Relaxed structures: FePd2Cu

In FePd2Cu, a fraction x of the Cu atoms was replaced by Pt. Every composition used one cell of 8 atoms with 2 of these sites, and the atoms and the lattice relaxed.

FePd2Cu (Fmmm), spin-polarized, relaxed in r2SCAN:
{"group": "Fmmm", "cell": {"a": 5.57, "b": 5.571, "c": 6.958}, "sites": [["Cu", "4b", 0, 0, 0.5], ["Fe", "4a", 0, 0, 0], ["Pd", "8f", 0.25, 0.25, 0.25]]}

FePd2Cu (Fmmm), spin-polarized, relaxed in PBEsol:
{"group": "Fmmm", "cell": {"a": 5.484, "b": 5.486, "c": 7.001}, "sites": [["Cu", "4b", 0, 0, 0.5], ["Fe", "4a", 0, 0, 0], ["Pd", "8f", 0.25, 0.25, 0.25]]}

FePd2Cu (Fmmm), spin-polarized, relaxed in HSE06:
{"group": "Fmmm", "cell": {"a": 5.643, "b": 5.644, "c": 6.903}, "sites": [["Cu", "4b", 0, 0, 0.5], ["Fe", "4a", 0, 0, 0], ["Pd", "8f", 0.25, 0.25, 0.25]]}

Fe2Pd4CuPt (Cmmm), spin-polarized, relaxed in PBEsol:
{"group": "Cmmm", "cell": {"a": 5.412, "b": 7.44, "c": 5.431}, "sites": [["Cu", "2d", 0, 0, 0.5], ["Fe", "2a", 0, 0, 0], ["Fe", "2c", 0, 0.5, 0.5], ["Pd", "8m", 0.25, 0.25, 0.2546], ["Pt", "2b", 0, 0.5, 0]]}

Fe2Pd4CuPt (Cmmm), spin-polarized, relaxed in HSE06:
{"group": "Cmmm", "cell": {"a": 5.551, "b": 7.358, "c": 5.579}, "sites": [["Cu", "2d", 0, 0, 0.5], ["Fe", "2a", 0, 0, 0], ["Fe", "2c", 0, 0.5, 0.5], ["Pd", "8m", 0.25, 0.25, 0.2546], ["Pt", "2b", 0, 0.5, 0]]}

FePd2Pt (Fmmm), spin-polarized, relaxed in r2SCAN:
{"group": "Fmmm", "cell": {"a": 5.467, "b": 5.468, "c": 7.761}, "sites": [["Fe", "4a", 0, 0, 0], ["Pd", "8f", 0.25, 0.25, 0.25], ["Pt", "4b", 0, 0, 0.5]]}

FePd2Pt (Fmmm), spin-polarized, relaxed in PBEsol:
{"group": "Fmmm", "cell": {"a": 5.411, "b": 5.418, "c": 7.703}, "sites": [["Fe", "4a", 0, 0, 0], ["Pd", "8f", 0.25, 0.25, 0.25], ["Pt", "4b", 0, 0, 0.5]]}

FePd2Pt (started in Fmmm), spin-polarized, relaxed in HSE06:
{"group": "I4/mmm", "cell": {"a": 3.89, "c": 7.716}, "sites": [["Fe", "2a", 0, 0, 0], ["Pd", "4d", 0, 0.5, 0.25], ["Pt", "2b", 0, 0, 0.5]]}
